Relaxed point defects in Cu2CdSiS4 (Pmn21)

Each is one defect in a periodic cell, named by the atoms that it adds and removes. Nearby atoms may have rearranged, and its site needn't be the most stable one. Unless it was free, the lattice is the bulk crystal's, which may come from another functional.

One interstitial F atom (Cd8Cu16FS32Si8, charge -1), loosely relaxed in r2SCAN:
65
Lattice="7.611 6.4396 -6.2391 7.611 -6.4396 -6.2391 -7.611 6.4396 -6.2391" pbc="T T T"
S 7.631 4.56 -16.594
S 5.519 7.489 -16.406
Cu 5.704 5.316 -15.6
S 3.764 1.904 -13.479
S 11.36 1.87 -13.487
S 3.817 8.328 -13.494
S 1.737 5.534 -13.409
S 5.971 5.425 -13.325
S 7.574 2.323 -13.065
Cu 1.81 1.02 -12.522
Cu 5.669 1.143 -12.452
Cu 9.452 1.129 -12.483
Cd 3.825 4.308 -12.499
Si 7.648 4.385 -12.5
Cu 1.888 7.624 -12.465
Cu 5.722 7.564 -12.479
Cu 13.237 1.097 -12.442
Si 0.345 4.217 -12.367
F 1.744 3.436 -11.694
S 7.614 -1.852 -10.371
S 7.613 4.552 -10.364
S -0.119 4.66 -10.275
S 2.109 0.977 -10.177
S 5.498 1.006 -10.174
S 9.713 1.072 -10.212
S -2.136 7.494 -10.187
S 2.092 7.457 -10.19
S 5.48 7.451 -10.203
S 11.425 -2.316 -9.958
S 3.833 -2.334 -9.915
S 3.844 4.124 -9.88
Cu 9.546 -1.088 -9.419
Si 3.795 2.043 -9.386
Si 11.418 2.07 -9.39
Cd 0.055 2.303 -9.391
Si 3.788 8.474 -9.378
Cd -0.015 8.658 -9.371
Cu 1.94 -1.143 -9.312
Cd 7.589 2.219 -9.343
Cu 1.876 5.276 -9.316
Cu 5.72 5.313 -9.328
Cu -2.017 5.366 -9.308
Cu 5.727 -1.137 -9.248
S 3.823 1.826 -7.246
S -5.897 5.343 -7.077
S 1.763 -1.065 -7.029
S 6.1 -1.116 -7.007
S -1.711 5.425 -7.043
S 1.708 5.403 -7.044
S 5.907 5.395 -7.049
S 7.49 -4.22 -6.902
S -0.001 2.33 -6.828
S 7.577 2.315 -6.803
Cd 3.982 -2.215 -6.272
Cd 3.809 4.15 -6.263
Si -0.002 4.394 -6.258
Si 7.609 4.375 -6.253
Cu 5.727 1.007 -6.237
Cu 1.894 1.119 -6.236
Cd -3.79 4.194 -6.206
S 2.086 1.041 -3.95
S 3.78 -2.314 -3.717
Cd -0.036 2.258 -3.155
Cu 1.901 -1.12 -3.117
Si 3.784 2.064 -3.126

One interstitial F atom (Cd8Cu16FS32Si8, charge +1), loosely relaxed in r2SCAN:
65
Lattice="7.611 6.4396 -6.2391 7.611 -6.4396 -6.2391 -7.611 6.4396 -6.2391" pbc="T T T"
S 7.582 4.603 -16.651
S 5.507 7.448 -16.446
Cu 5.628 5.26 -15.655
Si 3.849 8.49 -15.606
S 3.788 1.835 -13.503
S 11.43 1.908 -13.516
S 4 8.33 -13.469
S 5.633 5.071 -13.375
S 1.644 5.463 -13.295
S 7.682 2.246 -13.093
Cu 1.845 1.148 -12.511
Cu 13.327 1.132 -12.481
Si 7.377 4.248 -12.528
Cu 5.75 7.165 -12.502
Cu 2.047 7.628 -12.486
Cu 9.577 1.159 -12.41
Cu 5.733 1.273 -12.434
Cd 3.522 4.067 -12.382
S 7.582 -1.82 -10.402
S 7.549 4.583 -10.428
S -0.031 4.443 -10.32
S 2.209 0.992 -10.247
S 5.571 1.086 -10.182
S -2.076 7.504 -10.195
S 2.12 7.483 -10.21
S 5.526 7.48 -10.238
S 9.736 1.054 -10.146
S 11.332 -2.32 -9.963
S 3.828 -2.303 -9.948
S 3.759 4.142 -9.891
Cu 1.947 -1.155 -9.428
Si 3.852 2.069 -9.397
Cu 5.667 5.331 -9.366
Cu -1.903 5.368 -9.363
Cu 1.84 5.35 -9.37
Si 3.824 8.5 -9.426
Cd 0.021 8.715 -9.409
Cu 5.691 -1.071 -9.35
Cu 9.484 -1.096 -9.328
Cd 0.065 2.046 -9.337
Cd 7.655 2.297 -9.342
S 4.002 1.924 -7.264
S 1.369 -1.031 -7.239
S 5.911 -0.991 -7.065
S -5.938 5.429 -7.108
S 5.88 5.417 -7.096
S 1.684 5.507 -7.086
S -1.81 5.607 -7.077
S 0.409 0.824 -7.01
S 7.594 -4.093 -6.865
F -0.232 3.233 -6.904
S 7.714 2.337 -6.816
Cd -3.838 4.244 -6.258
Si 7.592 4.408 -6.301
Si -0.094 4.717 -6.273
Cd 3.964 -2.288 -6.17
Si 7.591 -2.046 -6.242
Cu 5.872 1.14 -6.205
Cd 3.763 4.248 -6.249
Cu 2.307 1.366 -6.047
S 2.126 1.02 -3.891
S 3.798 -2.305 -3.67
Cu 1.868 -1.165 -3.152
Cd 0.002 2.262 -3.185
Si 3.829 2.067 -3.138

One interstitial F atom (Cd8Cu16FS32Si8, atomic moments summing to 0.8 μB), loosely relaxed in r2SCAN:
65
Lattice="7.611 6.4396 -6.2391 7.611 -6.4396 -6.2391 -7.611 6.4396 -6.2391" pbc="T T T"
S 7.617 4.598 -16.629
S 5.486 7.433 -16.491
Cu 5.652 5.265 -15.653
Si 3.861 8.491 -15.615
S 11.474 1.834 -13.535
S 3.705 1.87 -13.535
S 3.922 8.322 -13.473
S 5.774 5.041 -13.382
S 1.685 5.435 -13.258
S 7.657 2.24 -13.049
Cu 1.812 1.108 -12.506
Cu 13.382 1.091 -12.519
Si 7.586 4.297 -12.54
Cu 5.679 7.212 -12.532
Cu 1.985 7.605 -12.482
Cu 9.582 1.169 -12.433
Cu 5.646 1.39 -12.417
Cd 3.653 4.097 -12.374
S 7.611 4.612 -10.422
S 7.605 -1.704 -10.312
S 2.204 0.98 -10.257
S -0.027 4.456 -10.326
S 5.531 7.453 -10.256
S 5.553 1.112 -10.163
S 9.737 1.082 -10.155
S -2.083 7.536 -10.209
S 2.112 7.489 -10.206
S 3.873 -2.335 -9.987
S 11.348 -2.313 -9.98
S 3.766 4.139 -9.863
Cu 1.976 -1.181 -9.411
Cd 0.05 2.08 -9.361
Si 3.819 2.056 -9.374
Cd 7.653 2.319 -9.353
Cu 5.699 5.317 -9.371
Cu -1.89 5.404 -9.36
Cu 1.844 5.353 -9.367
Si 3.841 8.478 -9.426
Cu 9.543 -1.051 -9.287
Cu 5.671 -1.046 -9.298
Cd 0.023 8.72 -9.349
S 3.864 1.878 -7.24
S 1.772 -1.305 -7.145
S 0.134 1.108 -7.083
S -5.913 5.393 -7.097
S 5.904 5.369 -7.09
S 1.674 5.498 -7.074
S -1.82 5.754 -7.074
S 5.898 -1.015 -7.022
S 7.602 -4.095 -6.92
S 7.673 2.319 -6.822
F -0.463 3.394 -6.678
Cu 2.125 0.823 -6.264
Cd -3.755 4.247 -6.294
Cd 3.759 4.21 -6.264
Si 7.619 4.382 -6.279
Cd 3.895 -2.343 -6.177
Si 7.597 -2.061 -6.248
Cu 5.787 1.154 -6.24
Si -0.13 4.885 -6.18
S 2.123 1.013 -3.994
S 3.843 -2.307 -3.652
Cd 0.015 2.29 -3.279
Si 3.793 2.067 -3.173
Cu 1.918 -1.13 -3.135
